Relaxed surfaces of YAgIn2 (I4/mmm)

Miller indices refer to the conventional cell with roughly a = 4.7 Å, c = 16.9 Å. A slab's termination, or an adsorbate's site, needn't be the most stable one. Unless it was free, the lattice is the bulk crystal's, which may come from another functional.

A (114) slab (8 Ag, 16 In and 8 Y atoms), relaxed in r2SCAN:
32
Lattice="6.6269 0 0 3.3135 10.6812 0 0 0 23.5306" pbc="T T F"
Ag 1.543 2.336 7.691
Ag 5.084 2.336 7.691
In 6.627 4.915 7.733
In 5.062 7.697 7.787
In 8.192 7.697 7.787
Y 3.313 4.951 7.925
In 3.313 10.478 7.937
Y 6.627 10.507 8.089
In 3.313 2.565 10.123
Y 6.627 2.796 10.293
Ag 1.536 0.146 10.485
Ag 5.091 0.146 10.485
In 4.979 5.533 10.531
In 8.275 5.533 10.531
Y 3.313 8.234 10.641
In 6.627 8.406 10.605
In 6.627 0.622 12.925
Y 3.313 0.794 12.89
In 1.648 3.495 13
In 4.979 3.495 13
Ag 5.091 8.882 13.045
Ag 8.163 8.882 13.045
Y 6.627 6.231 13.238
In 3.313 6.463 13.407
Y 3.313 9.202 15.441
Y 3.313 4.077 15.606
In 6.627 9.231 15.594
In 1.565 1.331 15.743
In 5.062 1.331 15.743
In 6.627 4.113 15.797
Ag 5.084 6.692 15.84
Ag 8.17 6.692 15.84

A (114) slab with CO2H added as an adsorbate (8 Ag, 1 C, 1 H, 16 In, 2 O and 8 Y atoms), relaxed in r2SCAN with the first 16 atoms held:
36
Lattice="6.6269 0 0 3.3135 10.6812 0 0 0 23.5306" pbc="T T F"
Ag 1.543 2.336 6.441
Ag 5.084 2.336 6.441
In 6.627 4.915 6.483
In 5.062 7.697 6.537
In 8.192 7.697 6.537
Y 3.313 4.951 6.675
In 3.313 10.478 6.687
Y 6.627 10.507 6.839
In 3.313 2.565 8.873
Y 6.627 2.796 9.043
Ag 1.536 0.146 9.235
Ag 5.091 0.146 9.235
In 4.979 5.533 9.281
In 8.275 5.533 9.281
Y 3.313 8.234 9.391
In 6.627 8.406 9.355
Y 3.312 0.791 11.609
In 6.623 0.668 11.738
In 1.714 3.52 11.776
In 4.933 3.511 11.781
Ag 5 8.924 11.841
Y 6.64 6.27 11.873
Ag 8.238 8.92 11.862
In 3.27 6.497 12.17
Ag 5.239 6.799 14.297
In 6.614 9.376 14.292
In 6.635 4.146 14.367
Y 3.289 9.227 14.415
In 1.579 1.374 14.56
In 5.047 1.392 14.56
Y 3.315 4.224 14.578
Ag 7.998 6.768 14.558
C 2.884 6.629 16.112
O 3.477 5.594 16.479
O 3.474 7.823 16.544
H 4.302 7.633 17.032

A (114) slab with CO2H added as an adsorbate (8 Ag, 1 C, 1 H, 16 In, 2 O and 8 Y atoms), relaxed in r2SCAN with the first 16 atoms held:
36
Lattice="6.6269 0 0 3.3135 10.6812 0 0 0 23.5306" pbc="T T F"
Ag 1.543 2.336 6.441
Ag 5.084 2.336 6.441
In 6.627 4.915 6.483
In 5.062 7.697 6.537
In 8.192 7.697 6.537
Y 3.313 4.951 6.675
In 3.313 10.478 6.687
Y 6.627 10.507 6.839
In 3.313 2.565 8.873
Y 6.627 2.796 9.043
Ag 1.536 0.146 9.235
Ag 5.091 0.146 9.235
In 4.979 5.533 9.281
In 8.275 5.533 9.281
Y 3.313 8.234 9.391
In 6.627 8.406 9.355
Y 3.312 0.768 11.622
In 6.626 0.638 11.735
In 1.695 3.485 11.758
In 4.93 3.485 11.759
Y 6.626 6.24 11.889
Ag 5.031 8.895 11.851
Ag 8.22 8.894 11.85
In 3.312 6.458 12.137
In 6.624 9.385 14.344
In 6.627 4.137 14.354
Ag 5.252 6.83 14.423
Ag 8.001 6.831 14.429
Y 3.309 9.178 14.387
Y 3.311 4.205 14.505
In 1.572 1.369 14.557
In 5.055 1.374 14.559
C 3.301 7.105 15.989
O 3.311 5.823 16.105
O 3.286 7.765 17.167
H 3.297 7.118 17.897

A (114) slab with CO2H added as an adsorbate (8 Ag, 1 C, 1 H, 16 In, 2 O and 8 Y atoms), relaxed in r2SCAN with the first 16 atoms held:
36
Lattice="6.6269 0 0 3.3135 10.6812 0 0 0 23.5306" pbc="T T F"
Ag 1.543 2.336 6.441
Ag 5.084 2.336 6.441
In 6.627 4.915 6.483
In 5.062 7.697 6.537
In 8.192 7.697 6.537
Y 3.313 4.951 6.675
In 3.313 10.478 6.687
Y 6.627 10.507 6.839
In 3.313 2.565 8.873
Y 6.627 2.796 9.043
Ag 1.536 0.146 9.235
Ag 5.091 0.146 9.235
In 4.979 5.533 9.281
In 8.275 5.533 9.281
Y 3.313 8.234 9.391
In 6.627 8.406 9.355
Y 3.31 0.804 11.633
In 6.624 0.675 11.704
In 1.698 3.529 11.755
In 4.922 3.538 11.754
Ag 5.065 8.919 11.779
Ag 8.193 8.936 11.766
Y 6.654 6.284 11.973
In 3.289 6.496 12.21
Y 3.294 9.182 14.192
In 6.647 9.223 14.306
In 6.586 4.062 14.368
In 1.56 1.292 14.503
In 5.051 1.303 14.534
Ag 5.213 6.719 14.492
Y 3.276 4.139 14.569
Ag 8.104 6.62 14.744
C 2.646 5.922 16.536
O 3.282 4.849 16.717
O 2.561 6.729 17.594
H 3.029 6.299 18.337

A (114) slab with CO2H added as an adsorbate (8 Ag, 1 C, 1 H, 16 In, 2 O and 8 Y atoms), relaxed in r2SCAN with the first 16 atoms held:
36
Lattice="6.6269 0 0 3.3135 10.6812 0 0 0 23.5306" pbc="T T F"
Ag 1.543 2.336 6.441
Ag 5.084 2.336 6.441
In 6.627 4.915 6.483
In 5.062 7.697 6.537
In 8.192 7.697 6.537
Y 3.313 4.951 6.675
In 3.313 10.478 6.687
Y 6.627 10.507 6.839
In 3.313 2.565 8.873
Y 6.627 2.796 9.043
Ag 1.536 0.146 9.235
Ag 5.091 0.146 9.235
In 4.979 5.533 9.281
In 8.275 5.533 9.281
Y 3.313 8.234 9.391
In 6.627 8.406 9.355
Y 3.313 0.779 11.604
In 6.627 0.64 11.743
In 1.699 3.493 11.768
In 4.928 3.493 11.768
Y 6.627 6.238 11.863
Ag 5.018 8.912 11.865
Ag 8.236 8.912 11.865
In 3.313 6.488 12.16
Ag 5.238 6.771 14.342
Ag 8.016 6.771 14.342
In 6.627 9.386 14.327
In 6.627 4.101 14.379
In 1.579 1.353 14.549
In 5.048 1.353 14.549
Y 3.313 9.176 14.483
Y 3.313 4.202 14.55
O 3.313 7.787 16.297
O 3.313 5.547 16.377
C 3.313 6.688 16.909
H 3.313 6.727 18.008

A (114) slab (8 Ag, 16 In and 8 Y atoms), relaxed in r2SCAN+rVV10:
32
Lattice="6.5907 0 0 3.2954 10.6209 0 0 0 23.4758" pbc="T T F"
Ag 1.52 2.309 7.693
Ag 5.07 2.309 7.693
In 6.591 4.887 7.726
In 5.021 7.648 7.793
In 8.161 7.648 7.793
Y 3.295 4.907 7.892
In 3.295 10.393 7.899
Y 6.591 10.444 8.053
In 3.295 2.555 10.097
Y 6.591 2.788 10.289
Ag 1.521 0.15 10.435
Ag 5.07 0.15 10.435
In 4.948 5.507 10.499
In 8.234 5.507 10.499
In 6.591 8.37 10.591
Y 3.295 8.195 10.653
Y 3.295 0.778 12.823
In 6.591 0.602 12.885
In 1.643 3.466 12.977
In 4.948 3.466 12.977
Ag 5.07 8.822 13.041
Ag 8.112 8.822 13.041
Y 6.591 6.185 13.187
In 3.295 6.417 13.379
Y 3.295 9.149 15.423
Y 3.295 4.066 15.583
In 6.591 9.2 15.577
In 1.57 1.324 15.683
In 5.021 1.324 15.683
In 6.591 4.085 15.75
Ag 5.07 6.664 15.783
Ag 8.111 6.664 15.783

A (314) slab (16 Ag, 32 In and 16 Y atoms), relaxed in r2SCAN+rVV10:
64
Lattice="8.9569 0 0 2.4248 14.5365 0 0 0 25.2527" pbc="T T F"
Y 7.048 6.26 7.885
In 9.434 8.333 7.938
Ag 5.744 11.823 7.922
In 8.135 13.59 7.922
In 8.256 0.516 8.005
In 2.463 2.643 8.047
Ag 4.462 4.641 7.969
Y 3.381 9.756 8.023
In 8.493 3.538 8.394
Ag 3.174 0.053 8.749
In 6.603 9.276 8.814
In 9.546 11.148 8.846
Ag 4.481 7.261 9.044
Y 5.598 2.058 9.076
Y 1.899 5.662 9.061
In 3.343 12.806 9.11
Y 0.926 1.304 10.625
In 5.647 5.011 10.561
In 8.344 6.72 10.628
Y 6.958 12.294 10.565
In 2.325 8.496 10.701
Ag 4.476 10.518 10.708
Ag 3.234 3.337 10.755
In 9.454 14.265 10.828
In 8.378 9.661 11.584
In 4.169 0.796 11.751
In 7.212 2.683 11.786
Ag 4.437 13.299 11.841
In 0.867 4.358 11.949
Ag 3.27 6.068 11.875
Y 5.666 7.995 11.861
Y 10.86 11.608 11.857
In 5.665 10.987 13.303
Ag 2.095 2.046 13.412
Y 4.629 3.738 13.396
Y 9.823 7.351 13.392
Ag 3.262 9.278 13.378
In 8.895 0.013 13.502
In 8.277 12.663 13.466
In 7.111 5.685 13.669
In 6.035 1.081 14.424
Ag 2.056 4.828 14.545
Ag 3.298 12.008 14.497
In 4.207 6.849 14.552
In 7.145 8.626 14.625
Y 5.606 14.042 14.628
Y 8.531 3.052 14.688
In 9.842 10.335 14.692
In 3.189 2.539 16.143
Ag 2.051 8.084 16.209
Y 4.633 9.684 16.191
Y 9.891 13.287 16.176
In 5.942 4.198 16.406
In 8.886 6.07 16.439
Ag 0.933 0.756 16.504
In 6.996 11.807 16.859
In 4.808 0.293 17.248
Y 3.151 5.59 17.23
In 4.069 12.703 17.206
In 7.354 1.755 17.331
Ag 0.788 3.522 17.331
In 6.055 7.013 17.314
Ag 2.07 10.704 17.284
Y 8.441 9.085 17.368

A (314) slab (24 Ag, 48 In and 24 Y atoms), relaxed in r2SCAN+rVV10:
96
Lattice="8.9569 0 0 2.4248 14.5365 0 0 0 30.8099" pbc="T T F"
Ag 4.44 4.654 7.937
Y 7.033 6.273 7.887
In 9.415 8.357 7.948
Ag 5.719 11.838 7.931
In 8.099 13.592 7.907
In 8.237 0.503 7.962
In 2.446 2.647 7.986
Y 3.357 9.748 7.997
In 8.482 3.55 8.409
Ag 3.173 0.068 8.816
In 6.594 9.288 8.832
In 9.561 11.177 8.85
Y 5.603 2.066 9.067
Y 1.889 5.67 9.061
Ag 4.477 7.278 9.071
In 3.325 12.807 9.138
In 5.602 5.023 10.534
Y 0.89 1.327 10.556
In 8.333 6.699 10.63
Y 6.955 12.283 10.568
Ag 3.224 3.325 10.696
In 2.299 8.51 10.695
Ag 4.48 10.49 10.657
In 9.47 14.228 10.79
In 8.394 9.677 11.585
In 4.184 0.783 11.726
In 7.208 2.681 11.784
Ag 4.445 13.361 11.83
Ag 3.247 6.099 11.884
Y 5.683 7.999 11.897
Y 1.964 11.583 11.931
In 0.918 4.338 11.99
Ag 2.063 1.96 13.333
Y 4.582 3.711 13.338
In 5.535 11.024 13.26
In 8.843 0.016 13.438
Y 9.776 7.356 13.399
Ag 3.255 9.202 13.369
In 8.321 12.632 13.408
In 7.097 5.635 13.513
In 5.994 1.141 14.498
Ag 2.054 4.844 14.624
In 4.222 6.768 14.574
In 7.152 8.663 14.641
Y 5.704 13.99 14.628
Y 8.536 3.047 14.701
Ag 3.257 12.125 14.658
In 9.959 10.298 14.824
In 3.105 2.464 15.986
Y 4.528 9.715 16.109
Ag 0.85 0.636 16.152
In 5.912 4.099 16.169
In 8.842 5.994 16.236
Ag 2.053 7.917 16.186
Y 9.784 13.308 16.182
In 7.07 11.621 16.312
In 5.967 7.127 17.297
In 4.743 0.13 17.402
Ag 0.852 3.56 17.441
Y 3.288 5.406 17.411
In 4.221 12.746 17.372
Y 8.482 9.051 17.472
Ag 2.044 10.802 17.477
In 7.529 1.738 17.55
In 3.189 8.424 18.82
Y 2.143 1.179 18.879
Y 7.382 4.763 18.913
Ag 9.817 6.663 18.926
In 5.856 10.081 19.026
Ag 11.044 13.937 18.98
In 8.88 11.979 19.084
In 4.67 3.085 19.225
In 6.019 13.071 20.02
In 1.808 4.251 20.115
Ag 9.84 9.437 20.114
Y 6.109 0.479 20.242
Ag 8.584 2.272 20.153
In 4.731 6.063 20.18
In 7.462 7.739 20.276
Y 3.217 11.434 20.254
Ag 8.587 5.484 21.739
Y 2.218 7.091 21.749
Y 7.461 10.696 21.743
In 3.207 14.491 21.672
In 3.503 1.584 21.96
In 6.47 3.474 21.978
Ag 9.891 12.693 21.994
In 4.582 9.212 22.401
Y 0.75 3.013 22.813
In 10.618 10.115 22.824
In 4.827 12.259 22.848
Ag 7.345 0.923 22.879
In 3.649 4.405 22.862
Y 6.031 6.488 22.923
Ag 8.625 8.108 22.873
In 7.39 13.706 22.903

A (001) slab (4 Ag, 8 In and 4 Y atoms), relaxed in r2SCAN+rVV10 with the first 7 atoms held:
16
Lattice="4.6604 0 0 0 4.6604 0 0 0 29.794" pbc="T T F"
Ag 2.33 0 11.814
Ag 0 2.33 11.814
In 0 0 13.555
Y 2.33 2.33 13.815
In 2.33 0 15.979
In 0 2.33 15.979
Y 2.33 2.33 18.142
In 2.33 0 7.633
In 0 2.33 7.633
Y 0 0 9.842
In 2.33 2.33 10.057
In 0 0 18.405
Ag 2.33 0 20.17
Ag 0 2.33 20.17
In 2.33 2.33 21.919
Y 0 0 22.1

A (112) slab (16 Ag, 32 In and 16 Y atoms), relaxed in r2SCAN+rVV10:
64
Lattice="6.5907 0 0 0 17.9137 0 0 0 27.5569" pbc="T T F"
Ag 1.442 12.092 7.755
Ag 5.149 12.092 7.755
In 0 9.678 8.3
In 0 0.843 8.489
Y 3.295 9.781 8.519
Y 3.295 1.072 8.646
In 1.784 6.969 9.022
In 4.807 6.969 9.022
In 1.784 16.205 9.207
In 4.806 16.205 9.207
In 3.295 13.349 9.519
In 3.295 4.205 9.671
Y 0 4.45 9.89
Y 0 13.628 9.969
Ag 1.533 11.013 10.634
Ag 5.058 11.013 10.634
Ag 1.516 2.052 10.774
Ag 5.075 2.052 10.774
Y 0 8.488 11.397
In 3.295 8.716 11.494
Y 0 17.543 11.709
In 3.295 17.798 11.713
In 1.692 5.88 12.182
In 4.899 5.88 12.182
In 1.693 14.964 12.274
In 4.898 14.964 12.274
In 0 12.133 12.843
Y 3.295 12.267 12.809
In 0 3.111 13.025
Y 3.295 3.244 13.003
Ag 1.648 9.804 13.612
Ag 4.943 9.804 13.612
Ag 1.648 0.836 13.945
Ag 4.943 0.836 13.945
In 0 7.528 14.531
Y 3.295 7.395 14.554
Y 3.295 16.286 14.748
In 0 16.42 14.714
In 1.693 13.589 15.283
In 4.898 13.589 15.283
In 1.692 4.759 15.375
In 4.899 4.759 15.375
In 3.295 10.755 15.844
Y 0 11.009 15.848
In 3.295 1.923 16.063
Y 0 2.152 16.16
Ag 1.516 8.587 16.782
Ag 5.075 8.587 16.782
Ag 1.533 17.54 16.923
Ag 5.058 17.54 16.923
Y 0 14.925 17.588
Y 0 6.19 17.667
In 3.295 6.434 17.886
In 3.295 15.203 18.038
In 1.784 12.348 18.349
In 4.806 12.348 18.349
In 1.784 3.67 18.535
In 4.807 3.67 18.535
Y 3.295 9.567 18.911
Y 3.295 0.859 19.038
In 0 9.796 19.067
In 0 0.962 19.257
Ag 1.442 16.461 19.802
Ag 5.149 16.461 19.802

A (217) slab (28 Ag, 56 In and 28 Y atoms), relaxed in r2SCAN+rVV10:
112
Lattice="10.4209 0 0 2.0842 22.1429 0 0 0 26.3325" pbc="T T F"
In 10.596 11.15 7.929
In 11.626 14.345 7.862
In 2.309 17.493 7.97
Ag 2.332 9.316 8.186
Ag 3.184 20.302 8.237
In 4.172 15.103 8.304
In 3.195 3.956 8.383
Y 2.202 0.98 8.547
Y 3.22 12.063 8.52
Y 4.221 7.005 8.702
Ag 5.287 9.874 8.669
Y 5.277 18.18 8.731
Ag 6.468 21.033 8.685
Ag 8.102 10.553 8.987
In 5.275 1.636 9.235
In 6.361 4.723 9.209
In 7.322 7.767 9.232
In 6.249 12.69 9.226
In 7.389 15.825 9.276
In 8.391 18.88 9.279
In 10.336 16.481 9.546
Ag 9.412 21.659 9.456
In 9.303 5.471 9.873
Y 8.343 2.351 10.045
Y 9.355 13.356 9.975
Ag 10.264 0.119 10.092
Y 10.359 8.579 10.056
Y 11.454 19.442 10.251
In 1.907 6.085 10.575
In 0.99 2.955 10.711
Ag 1.196 11.393 10.663
In 2.108 14.13 10.807
In 3.158 9.287 10.865
In 4.225 20.464 10.854
In 3.246 17.303 10.967
Ag 3.223 1.073 11.327
Ag 4.16 12.069 11.35
Y 4.125 3.925 11.538
Y 5.208 14.913 11.491
Y 6.295 9.903 11.558
Y 7.334 20.962 11.602
In 5.195 6.869 11.668
In 6.277 17.928 11.7
Ag 6.149 1.722 12.032
Ag 7.211 12.742 12.044
In 7.305 4.447 12.291
In 8.318 7.523 12.338
In 9.34 10.744 12.256
In 8.324 15.449 12.317
In 10.439 21.828 12.312
In 9.312 18.64 12.434
Ag 10.484 13.42 12.795
Ag 9.442 2.427 12.866
Y 11.391 16.344 12.866
Y 10.449 5.224 13.105
In 1.04 8.22 13.069
Y 1.014 0.183 13.228
In 2.086 19.329 13.263
Ag 2.021 2.98 13.466
Y 2.156 11.206 13.467
Ag 3.063 14.13 13.538
In 4.235 8.91 13.899
In 4.158 0.959 14.041
In 3.108 5.722 14.021
In 5.223 12.101 14.016
In 5.229 20.027 13.995
In 4.207 16.806 14.076
Ag 5.314 3.685 14.3
Ag 6.337 14.808 14.288
In 7.27 9.622 14.633
Y 6.213 6.588 14.73
In 8.352 20.681 14.665
Y 7.338 1.481 14.794
Y 8.339 12.637 14.842
Y 7.252 17.647 14.774
Ag 8.24 4.334 15.005
Ag 9.387 15.481 14.982
In 10.301 10.246 15.366
In 9.322 7.086 15.478
In 11.439 13.42 15.525
In 10.39 18.263 15.467
In 10.473 2.452 15.622
Ag 1.93 16.157 15.67
In 11.641 21.464 15.757
Y 2.093 8.107 16.081
Ag 1.199 5.288 16.24
Y 3.12 3.056 16.287
Y 3.188 18.971 16.277
Y 4.192 14.194 16.358
In 4.244 22.079 16.459
In 3.211 11.069 16.787
Ag 4.135 5.891 16.877
In 5.102 0.684 17.123
In 6.188 3.771 17.098
In 5.156 8.67 17.054
In 6.158 11.725 17.057
In 7.298 14.86 17.106
In 6.225 19.783 17.101
Ag 5.445 16.997 17.345
Ag 7.079 6.517 17.648
Y 8.27 9.37 17.601
Y 9.326 20.545 17.631
Ag 8.26 17.676 17.663
Y 9.261 4.427 17.785
Y 10.327 15.487 17.812
In 8.268 1.451 17.949
In 9.375 12.447 18.028
Ag 10.363 7.248 18.095
Ag 11.215 18.234 18.146
In 11.238 10.057 18.362
In 2.951 16.4 18.403
In 1.921 13.205 18.471

A (113) slab (16 Ag, 32 In and 16 Y atoms), relaxed in r2SCAN+rVV10 with the first 25 atoms held:
64
Lattice="6.5907 0 0 3.2954 19.3701 0 0 0 26.2398" pbc="T T F"
In 3.295 7.564 11.012
In 1.648 4.639 11.192
In 4.943 4.639 11.192
In 6.591 1.714 11.372
Y 3.295 1.938 11.505
Ag 4.943 18.746 11.901
Ag 8.238 18.746 11.901
Y 6.591 16.185 12.296
In 3.295 16.408 12.429
In 4.943 13.483 12.609
In 8.238 13.483 12.609
In 6.591 10.559 12.789
Y 3.295 10.782 12.922
Ag 1.648 8.22 13.318
Ag 4.943 8.22 13.318
Y 3.295 5.659 13.713
In 6.591 5.882 13.846
In 1.648 2.957 14.026
In 4.943 2.957 14.026
In 3.295 0.033 14.206
Y 6.591 0.256 14.339
Ag 4.943 17.064 14.735
Ag 8.238 17.064 14.735
Y 3.295 14.503 15.13
In 6.591 14.726 15.263
Ag 5.137 11.484 7.694
Ag 8.044 11.486 7.693
In 6.592 9.016 8.006
Y 3.294 9.079 8.187
In 1.77 6.253 8.253
In 4.822 6.253 8.254
In 3.293 3.504 8.527
Y 6.591 3.621 8.739
Ag 1.722 1.043 9.027
Ag 4.866 1.045 9.021
Y 3.294 17.945 9.533
In 6.589 18.006 9.489
In 3.294 12.272 9.748
In 4.841 15.132 9.673
In 8.342 15.129 9.675
Y 6.591 12.48 10.139
Ag 5.002 9.899 10.495
Ag 8.179 9.899 10.496
Y 6.591 7.344 10.878
In 4.923 11.788 15.455
In 8.261 11.787 15.456
In 3.296 8.857 15.634
Y 6.59 9.114 15.661
Ag 1.541 6.531 16.175
Ag 5.052 6.531 16.174
Y 6.591 3.981 16.566
In 3.298 4.207 16.815
In 1.77 1.303 16.933
In 4.819 1.307 16.931
In 3.297 17.73 17.133
Y 6.592 17.845 17.104
Ag 4.912 15.327 17.624
Ag 8.271 15.326 17.625
Y 6.592 12.726 17.928
In 3.298 12.873 18.134
In 1.787 10.054 18.314
In 4.805 10.055 18.314
Y 3.298 7.195 18.432
In 6.592 7.392 18.601

A (116) slab (20 Ag, 40 In and 20 Y atoms), relaxed in r2SCAN+rVV10:
80
Lattice="6.5907 0 0 0 25.8535 0 0 0 25.9159" pbc="T T F"
In 1.792 1.331 7.835
In 4.799 1.331 7.835
In 0 4.031 8.377
Y 3.295 4.05 8.496
Y 3.295 16.893 8.475
In 0 17.026 8.545
Ag 1.535 6.521 8.604
Ag 5.055 6.521 8.604
Ag 1.61 19.412 8.602
Ag 4.981 19.412 8.602
In 0 8.976 9.02
In 0 21.922 8.988
Y 3.295 21.885 9.238
Y 3.295 8.966 9.325
In 1.66 24.561 9.471
In 4.93 24.561 9.471
In 1.523 11.64 9.612
In 5.067 11.64 9.612
Y 0 1.318 10.396
Y 0 14.359 10.391
In 3.295 14.39 10.404
In 3.295 1.571 10.645
Ag 1.532 3.877 10.95
Ag 5.059 3.877 10.95
Ag 1.663 16.817 10.977
Ag 4.928 16.817 10.977
In 3.295 6.259 11.072
In 3.295 19.245 11.11
Y 0 19.454 11.171
Y 0 6.49 11.255
In 1.659 22.055 11.911
In 4.931 22.055 11.911
In 1.619 9.135 11.961
In 4.972 9.135 11.961
Y 3.295 11.785 12.352
Y 3.295 24.732 12.436
In 0 24.783 12.486
In 0 11.943 12.584
Ag 1.592 1.423 12.958
Ag 4.998 1.423 12.958
Ag 1.761 14.35 12.958
Ag 4.83 14.35 12.958
In 0 16.756 13.332
In 0 3.916 13.429
Y 3.295 3.968 13.48
Y 3.295 16.915 13.563
In 1.659 6.644 14.005
In 4.931 6.644 14.005
In 1.619 19.564 13.955
In 4.972 19.564 13.955
Y 0 9.246 14.744
Y 0 22.209 14.661
In 3.295 9.454 14.806
In 3.295 22.44 14.844
Ag 1.663 11.882 14.939
Ag 4.928 11.882 14.939
Ag 1.532 24.822 14.966
Ag 5.059 24.822 14.966
In 3.295 1.275 15.271
Y 0 1.528 15.52
Y 0 14.34 15.525
In 3.295 14.309 15.512
In 1.523 17.059 16.304
In 5.067 17.059 16.304
In 1.66 4.139 16.445
In 4.93 4.139 16.445
Y 3.295 19.733 16.591
Y 3.295 6.814 16.678
In 0 6.777 16.928
In 0 19.723 16.896
Ag 1.61 9.287 17.314
Ag 4.981 9.287 17.314
Ag 1.535 22.178 17.312
Ag 5.055 22.178 17.312
In 0 11.674 17.371
Y 3.295 11.806 17.441
Y 3.295 24.649 17.42
In 0 24.669 17.539
In 1.792 1.514 18.081
In 4.799 1.514 18.081

A (215) slab (24 Ag, 48 In and 24 Y atoms), relaxed in r2SCAN+rVV10:
96
Lattice="11.1204 0 0 -1.355 18.4124 0 0 0 25.9014" pbc="T T F"
In 10.531 1.588 7.776
In 7.245 0.65 8.225
In 0.856 9.931 8.204
Ag 3.147 18.1 8.218
Ag 9.344 8.837 8.251
Y 0.129 17.583 8.349
Y 6.367 8.283 8.417
In 3.316 7.484 8.53
In 8.162 16.823 8.555
Ag 8.41 6.031 8.774
Ag 2.146 15.283 8.79
In 5.572 5.198 8.999
Y 0.226 6.84 8.951
In -0.716 14.49 8.999
Y 5.087 16.086 9.003
In 2.523 4.593 9.186
In 7.403 13.873 9.193
Ag 7.626 3.177 9.328
Ag 1.342 12.449 9.322
In 4.06 13.204 9.693
In 10.3 3.999 9.81
Y 4.663 2.263 10.034
In 6.31 10.918 10.023
Y 9.495 11.486 9.959
In 1.491 1.612 10.251
Y 3.209 10.125 10.463
Y 9.417 0.968 10.779
In 8.562 8.397 10.895
Ag 0.285 9.138 10.926
In 2.335 17.607 10.874
Ag 5.171 18.399 10.972
In 5.342 7.825 11.292
In -0.898 17.025 11.268
In 2.247 7.051 11.479
In 7.116 16.301 11.525
Y 7.525 5.426 11.632
Y 1.266 14.661 11.658
Ag 10.482 6.261 11.764
Ag 4.231 15.444 11.764
In 4.461 4.77 12.042
In 9.336 13.952 12.041
Y 1.374 4.023 12.246
Y 6.255 13.243 12.219
In 0.496 11.576 12.418
Ag 3.308 12.517 12.406
In 6.75 2.373 12.577
Ag 9.533 3.356 12.608
In 8.259 10.905 12.892
In 3.459 1.754 13.009
Ag 2.185 9.303 13.294
In 4.968 10.285 13.324
Ag 8.411 0.141 13.496
In 0.102 1.083 13.484
Y 10.344 8.635 13.655
Y 4.109 17.828 13.683
In 7.258 7.889 13.859
In 1.028 17.119 13.86
Ag 1.237 6.397 14.138
Ag 6.133 15.627 14.138
Y 9.097 16.409 14.243
Y 4.193 7.232 14.27
In 9.471 5.607 14.422
In 3.247 14.769 14.377
In 6.376 4.834 14.609
In 0.141 14.046 14.633
Ag 5.192 12.671 14.93
Ag 0.313 3.52 14.976
In 3.157 4.261 15.006
In 8.028 13.464 15.027
Y 2.302 11.69 15.122
Y 8.51 2.533 15.439
In 10.227 11.046 15.651
Y 2.224 1.172 15.943
In 5.409 1.74 15.879
Y 7.056 10.395 15.868
In 1.418 8.659 16.091
In 6.303 17.866 16.209
Ag 10.377 0.209 16.579
Ag 4.092 9.481 16.574
In 9.196 8.066 16.716
In 2.961 17.198 16.709
In 6.146 7.46 16.903
Y 5.277 14.985 16.899
In -0.041 16.58 16.902
Y 0.372 5.818 16.951
Ag 3.308 6.628 17.128
Ag 8.218 15.788 17.111
In 2.201 14.247 17.347
In 8.403 5.174 17.372
Y 5.351 4.375 17.484
Y -0.886 13.487 17.552
In 10.863 2.727 17.698
Ag 2.374 3.821 17.65
In 4.474 12.008 17.676
Ag 7.216 12.971 17.684
In 1.188 11.07 18.125

A (118) slab (12 Ag, 24 In and 12 Y atoms), relaxed in r2SCAN+rVV10:
48
Lattice="6.5907 0 0 3.2954 15.5922 0 0 0 25.7244" pbc="T T F"
Y 6.591 1.18 7.888
In 3.295 1.372 7.967
Ag 1.654 3.709 8.345
Ag 4.937 3.709 8.345
In 5.078 11.373 8.773
In 8.104 11.373 8.773
In 3.295 6.114 9.098
In 3.295 13.897 9.225
Y 6.591 14.098 9.274
Y 6.591 6.048 9.424
In 4.925 8.648 9.954
In 8.257 8.648 9.954
Ag 1.586 0.76 10.351
Ag 5.005 0.76 10.351
In 6.591 3.159 10.803
Y 3.295 3.338 10.876
Y 3.295 11.109 11.405
In 6.591 11.443 11.554
Ag 4.837 13.75 11.762
Ag 8.344 13.75 11.762
In 1.668 5.814 12.063
In 4.923 5.814 12.063
In 3.295 0.457 12.662
Y 6.591 8.409 12.763
Y 6.591 0.488 12.961
In 3.295 8.441 13.063
In 1.668 3.083 13.661
In 4.923 3.083 13.661
Ag 5.049 10.74 13.963
Ag 8.133 10.74 13.963
In 3.295 13.047 14.17
Y 6.591 13.381 14.32
Y 3.295 5.56 14.848
In 6.591 5.739 14.922
Ag 5.005 8.138 15.373
Ag 8.177 8.138 15.373
In 1.666 0.249 15.77
In 4.925 0.249 15.77
Y 6.591 2.849 16.3
Y 3.295 10.392 16.451
In 6.591 10.593 16.499
In 3.295 2.783 16.626
In 4.808 13.117 16.952
In 8.373 13.117 16.952
Ag 1.654 5.189 17.379
Ag 4.937 5.189 17.379
In 3.295 7.526 17.758
Y 6.591 7.717 17.837
